Relaxed structures: Pm-3m TiRu(100) on I41/a ZrGeO4(001)

5 cells of TiRu(100) on 2 of ZrGeO4(001), with [02-1] along [110]; the film is strained by +0.5% and +0.5% in the plane and +0.0% along its normal. The learned potential PET-MAD placed the film on the substrate, for up to three pairs of terminations. DFT then relaxed up to 6 Å on each side of the interface, with the rest of the substrate held and the rest of the film rigid, and the same atoms of each slab alone.

The interface (14 Ge, 56 O, 20 Ru, 20 Ti and 14 Zr atoms), relaxed in r2SCAN+rVV10:
124
Lattice="4.8685 4.8685 0 -4.8685 4.8685 0 0 0 43.2" pbc="T T F"
O 1.043 1.234 6.631
O -1.047 3.633 6.631
O 1.043 6.102 6.631
O -1.047 8.502 6.631
Ge 0 4.867 7.365
Ge 0 9.735 7.365
Zr 2.433 2.433 7.593
Zr 2.433 7.302 7.593
O -3.622 3.982 8.303
O 1.246 3.982 8.303
O -1.246 5.753 8.303
O 3.622 5.753 8.303
O 1.318 1.591 9.333
O -1.319 3.276 9.333
O 1.318 6.46 9.333
O -1.319 8.145 9.333
Zr -2.434 4.867 10.148
Zr 2.434 4.867 10.148
Ge 0 2.434 10.157
Ge 0 7.303 10.157
O -0.842 1.128 11.009
O 0.843 3.741 11.008
O -0.842 5.996 11.009
O 0.843 8.61 11.008
O -1.594 3.732 11.931
O 3.275 3.732 11.931
O -3.275 6.005 11.931
O 1.594 6.005 11.931
Zr 0 0 12.799
Ge -2.434 2.434 12.799
Ge 2.434 2.434 12.799
Zr 0 4.869 12.799
O -1.137 1.594 13.666
O 1.137 3.275 13.666
O -1.137 6.463 13.666
O 1.137 8.143 13.666
O -1.137 4.028 14.569
O 3.732 4.028 14.569
O -3.732 5.709 14.569
O 1.137 5.709 14.569
Zr 0 2.434 15.437
Ge -2.434 4.869 15.437
Ge 2.434 4.869 15.437
Zr 0 7.303 15.437
O -3.275 3.571 16.305
O 1.594 3.571 16.305
O -1.594 6.166 16.305
O 3.275 6.166 16.305
O 0.84 1.297 17.207
O -0.84 3.571 17.207
O 0.84 6.166 17.207
O -0.84 8.44 17.207
Ge 0 0 18.075
Zr -2.434 2.434 18.075
Zr 2.434 2.434 18.075
Ge 0 4.869 18.075
O -3.571 4.028 18.943
O 1.297 4.028 18.943
O -1.297 5.709 18.943
O 3.571 5.709 18.943
O 1.284 1.588 19.834
O -1.277 3.278 19.838
O 1.296 6.443 19.863
O -1.328 8.153 19.854
Ge 0 2.424 20.71
Zr -2.402 4.854 20.708
Zr 2.401 4.884 20.747
Ge -0.022 7.29 20.675
O 0.851 8.58 21.48
O -0.905 1.167 21.572
O 0.823 3.711 21.626
O -0.836 6.034 21.591
O -3.323 6.061 22.396
O 3.254 3.693 22.501
O -1.698 3.804 22.515
O 1.605 6.089 22.792
Zr 0.042 9.65 23.117
Ge 2.364 2.421 23.34
Zr -0.022 4.882 23.355
Ge -2.351 2.61 23.786
O -1.378 6.282 24.263
O 1.329 3.445 24.382
O 0.861 8.335 24.438
O -0.085 1.14 24.643
Ti -0.578 2.675 25.861
Ti 2.155 3.859 26.221
Ti -4.529 4.83 26.152
Ti -1.543 5.718 26.176
Ti 1.312 7.005 26.198
Ru -2.561 3.855 27.631
Ru 0.343 4.852 27.577
Ru 3.241 5.808 27.631
Ru -0.661 7.769 27.644
Ru 1.342 1.912 27.651
Ti -0.623 2.876 29.167
Ti 2.298 3.867 29.242
Ti -4.529 4.841 29.228
Ti -1.609 5.807 29.24
Ti 1.316 6.783 29.232
Ru 1.317 1.912 30.694
Ru -2.575 3.858 30.687
Ru 0.344 4.832 30.674
Ru 3.266 5.811 30.691
Ru -0.632 7.756 30.692
Ti -0.629 2.889 32.275
Ti 2.292 3.862 32.275
Ti -4.524 4.836 32.275
Ti -1.603 5.81 32.275
Ti 1.318 6.784 32.275
Ru 1.318 1.918 33.732
Ru -2.577 3.865 33.732
Ru 0.345 4.839 33.732
Ru 3.266 5.813 33.732
Ru -0.629 7.76 33.732
Ti -0.631 2.891 35.381
Ti 2.29 3.865 35.381
Ti -4.526 4.838 35.381
Ti -1.605 5.812 35.381
Ti 1.316 6.786 35.381
Ru 1.317 1.919 36.603
Ru -2.578 3.866 36.603
Ru 0.344 4.84 36.603
Ru 3.265 5.813 36.603
Ru -0.63 7.761 36.603

The strained slab of Pm-3m TiRu(100) alone (20 Ru and 20 Ti atoms), relaxed in r2SCAN+rVV10:
40
Lattice="4.8685 4.8685 0 -4.8685 4.8685 0 0 0 24" pbc="T T F"
Ti -0.632 2.891 6.818
Ti 2.289 3.865 6.818
Ti -4.527 4.838 6.818
Ti -1.605 5.812 6.818
Ti 1.316 6.786 6.818
Ru 1.315 1.917 8.18
Ru -2.58 3.865 8.18
Ru 0.342 4.838 8.18
Ru 3.263 5.812 8.18
Ru -0.632 7.759 8.18
Ti -0.633 2.891 9.823
Ti 2.288 3.865 9.823
Ti -4.528 4.839 9.823
Ti -1.606 5.812 9.823
Ti 1.315 6.786 9.823
Ru 1.315 1.917 11.264
Ru -2.58 3.865 11.264
Ru 0.341 4.838 11.264
Ru 3.262 5.812 11.264
Ru -0.632 7.76 11.264
Ti -0.633 2.891 12.861
Ti 2.288 3.865 12.861
Ti -4.528 4.838 12.861
Ti -1.606 5.812 12.861
Ti 1.315 6.786 12.861
Ru 1.315 1.92 14.317
Ru -2.58 3.867 14.317
Ru 0.341 4.841 14.317
Ru 3.262 5.815 14.317
Ru -0.632 7.762 14.317
Ti -0.635 2.893 15.966
Ti 2.286 3.867 15.966
Ti -4.53 4.84 15.966
Ti -1.609 5.814 15.966
Ti 1.313 6.788 15.966
Ru 1.314 1.921 17.188
Ru -2.581 3.868 17.188
Ru 0.34 4.842 17.188
Ru 3.261 5.815 17.188
Ru -0.633 7.763 17.188

The interface (14 Ge, 56 O, 20 Ru, 20 Ti and 14 Zr atoms), relaxed in r2SCAN+rVV10:
124
Lattice="4.8685 4.8685 0 -4.8685 4.8685 0 0 0 43.2" pbc="T T F"
O 1.043 1.234 6.598
O -1.047 3.633 6.598
O 1.043 6.102 6.598
O -1.047 8.502 6.598
Ge 0 4.867 7.332
Ge 0 9.735 7.332
Zr 2.433 2.433 7.559
Zr 2.433 7.302 7.559
O -3.622 3.982 8.269
O 1.246 3.982 8.269
O -1.246 5.753 8.27
O 3.622 5.753 8.27
O 1.318 1.591 9.3
O -1.319 3.276 9.3
O 1.318 6.46 9.3
O -1.319 8.145 9.3
Ge 0 2.434 10.124
Zr -2.434 4.867 10.114
Zr 2.434 4.867 10.114
Ge 0 7.303 10.124
O -0.842 1.128 10.975
O 0.843 3.741 10.975
O -0.842 5.996 10.975
O 0.843 8.61 10.975
O -1.594 3.732 11.897
O 3.275 3.732 11.897
O -3.275 6.005 11.897
O 1.594 6.005 11.897
Zr 0 0 12.765
Ge -2.434 2.434 12.765
Ge 2.434 2.434 12.765
Zr 0 4.869 12.765
O -1.137 1.594 13.633
O 1.137 3.275 13.633
O -1.137 6.463 13.633
O 1.137 8.143 13.633
O -1.137 4.028 14.535
O 3.732 4.028 14.535
O -3.732 5.709 14.535
O 1.137 5.709 14.535
Zr 0 2.434 15.403
Ge -2.434 4.869 15.403
Ge 2.434 4.869 15.403
Zr 0 7.303 15.403
O -3.275 3.571 16.271
O 1.594 3.571 16.271
O -1.594 6.166 16.271
O 3.275 6.166 16.271
O 0.84 1.297 17.174
O -0.84 3.571 17.174
O 0.84 6.166 17.174
O -0.84 8.44 17.174
Ge 0 0 18.041
Zr -2.434 2.434 18.041
Zr 2.434 2.434 18.041
Ge 0 4.869 18.041
O -3.571 4.028 18.909
O 1.297 4.028 18.909
O -1.297 5.709 18.909
O 3.571 5.709 18.909
O 1.301 1.587 19.817
O -1.301 3.288 19.818
O 1.297 6.452 19.846
O -1.313 8.144 19.814
Ge -0.003 2.435 20.646
Zr -2.424 4.855 20.702
Zr 2.416 4.869 20.693
Ge -0.01 7.31 20.684
O -0.891 1.171 21.496
O 0.808 3.731 21.538
O 0.859 8.622 21.467
O -0.819 5.998 21.557
O 3.297 3.678 22.418
O -3.289 6.062 22.45
O -1.662 3.697 22.648
O 1.623 6.024 22.701
Zr -0.049 0.088 23.151
Zr 0.028 4.797 23.29
Ge -2.354 7.261 23.355
Ge 2.239 7.428 23.758
O 0.65 8.233 24.111
O 1.393 3.457 24.219
O -1.218 6.186 24.188
O -0.461 1.291 24.624
Ru -1.78 2.153 26.002
Ru -0.972 5.342 26.141
Ru 0.917 1.268 26.242
Ru 1.957 4.099 26.179
Ru 0.241 8.086 26.19
Ti 1.101 6.126 27.425
Ti 0.09 3.274 27.492
Ti -2.806 4.229 27.474
Ti 3.998 5.077 27.52
Ti -1.845 7.138 27.503
Ru 1.1 1.272 29.134
Ru -1.836 2.242 29.075
Ru 2.058 4.194 29.118
Ru -0.848 5.163 29.106
Ru 0.122 8.079 29.122
Ti 1.099 6.136 30.547
Ti 0.115 3.216 30.558
Ti -2.799 4.191 30.555
Ti 4.017 5.162 30.564
Ti -1.827 7.11 30.566
Ru 1.097 1.267 32.132
Ru -1.825 2.241 32.132
Ru 2.07 4.188 32.132
Ru -0.851 5.162 32.132
Ru 0.123 8.083 32.132
Ti 0.123 3.216 33.635
Ti -2.798 4.19 33.635
Ti 4.018 5.164 33.635
Ti 1.097 6.137 33.635
Ti -1.825 7.111 33.635
Ru 1.097 1.264 35.225
Ru -1.824 2.238 35.225
Ru 2.071 4.185 35.225
Ru -0.851 5.159 35.225
Ru 0.123 8.08 35.225
Ti 0.127 3.221 36.621
Ti -2.794 4.194 36.621
Ti 4.022 5.168 36.621
Ti 1.101 6.142 36.621
Ti -1.821 7.116 36.621

The strained slab of Pm-3m TiRu(100) alone (20 Ru and 20 Ti atoms), relaxed in r2SCAN+rVV10:
40
Lattice="4.8685 4.8685 0 -4.8685 4.8685 0 0 0 24" pbc="T T F"
Ru 1.062 1.236 6.809
Ru -1.86 2.21 6.809
Ru 2.035 4.157 6.809
Ru -0.886 5.131 6.809
Ru 0.088 8.052 6.809
Ti 0.088 3.184 8.037
Ti -2.833 4.158 8.037
Ti 3.983 5.131 8.037
Ti 1.061 6.105 8.037
Ti -1.86 7.079 8.037
Ru 1.062 1.237 9.698
Ru -1.86 2.21 9.698
Ru 2.035 4.158 9.698
Ru -0.886 5.131 9.698
Ru 0.088 8.053 9.698
Ti 0.088 3.185 11.119
Ti -2.834 4.158 11.119
Ti 3.982 5.132 11.119
Ti 1.061 6.106 11.119
Ti -1.86 7.079 11.119
Ru 1.061 1.237 12.702
Ru -1.86 2.211 12.702
Ru 2.035 4.158 12.702
Ru -0.886 5.132 12.702
Ru 0.087 8.053 12.702
Ti 0.087 3.186 14.205
Ti -2.834 4.16 14.205
Ti 3.982 5.133 14.205
Ti 1.061 6.107 14.205
Ti -1.86 7.081 14.205
Ru 1.062 1.234 15.795
Ru -1.86 2.207 15.795
Ru 2.035 4.155 15.795
Ru -0.886 5.129 15.795
Ru 0.088 8.05 15.795
Ti 0.091 3.19 17.191
Ti -2.83 4.164 17.191
Ti 3.986 5.138 17.191
Ti 1.065 6.112 17.191
Ti -1.856 7.085 17.191
